Relaxed point defects in NaCuTe2 (P21/c)

Each is one defect in a periodic cell, named by the atoms that it adds and removes. Nearby atoms may have rearranged, and its site needn't be the most stable one. Unless it was free, the lattice is the bulk crystal's, which may come from another functional.

One Cu vacancy (Cu15Na16Te32), relaxed in r2SCAN+rVV10:
63
Lattice="6.1716 0 -10.6162 12.7644 0 0.3744 -19.1466 -12.1745 -0.5617" pbc="T T T"
Te -4.649 -7.114 -10.43
Te 1.736 -7.116 -10.206
Te 8.093 -1.055 -10.081
Cu -6.569 -11.563 -9.876
Te 14.54 -0.983 -9.929
Cu -0.199 -5.466 -9.658
Cu 6.195 -5.457 -9.474
Na -8.691 -9.033 -9.193
Na -2.259 -9.096 -9.031
Te -5.482 -9.406 -8.895
Te 0.831 -9.409 -8.781
Na 4.143 -2.839 -8.819
Te 0.935 -3.307 -8.741
Na 10.506 -2.848 -8.724
Te 7.277 -3.292 -8.503
Na -10.798 -12.019 -7.66
Te -1.257 -6.385 -7.487
Na -4.375 -12.076 -7.401
Na -4.457 -5.959 -7.366
Te 5.134 -6.369 -7.298
Te 5.248 -0.178 -7.314
Na 1.907 -5.963 -7.165
Te 11.571 -0.278 -7.107
Cu -6.514 -8.514 -6.697
Cu -0.095 -8.524 -6.54
Cu -0.106 -2.454 -6.543
Cu 6.186 -2.371 -6.316
Te -8.437 -10.171 -6.127
Te -2.05 -4.075 -5.967
Te -2.054 -10.167 -5.924
Te 4.322 -4.084 -5.746
Te -4.545 -8.103 -5.022
Te 1.845 -2.019 -4.859
Te 1.839 -8.107 -4.831
Te 8.216 -1.995 -4.698
Cu -6.479 -9.737 -4.442
Cu -0.106 -9.713 -4.257
Cu -0.077 -3.676 -4.288
Cu 6.312 -3.661 -4.098
Te -11.768 -11.896 -3.719
Na -2.14 -6.208 -3.616
Te -5.369 -11.907 -3.498
Te -5.355 -5.81 -3.488
Na 4.234 -0.166 -3.476
Na 4.248 -6.247 -3.429
Te 1.035 -5.808 -3.291
Na 10.581 -0.082 -3.179
Te -7.522 -8.87 -2.244
Na -10.729 -9.347 -2.076
Te -1.143 -8.854 -2.056
Te -1.125 -2.777 -2.103
Na -4.368 -9.284 -1.901
Te 5.275 -2.777 -1.904
Na 2.06 -3.149 -1.763
Na 8.442 -3.159 -1.609
Cu -6.39 -6.707 -1.292
Cu -0.025 -6.695 -1.108
Cu -0.026 -0.632 -1.123
Cu 6.367 -0.609 -0.957
Te -14.73 -11.185 -0.92
Te -8.321 -11.186 -0.724
Te -1.943 -5.037 -0.532
Te 4.444 -5.061 -0.357
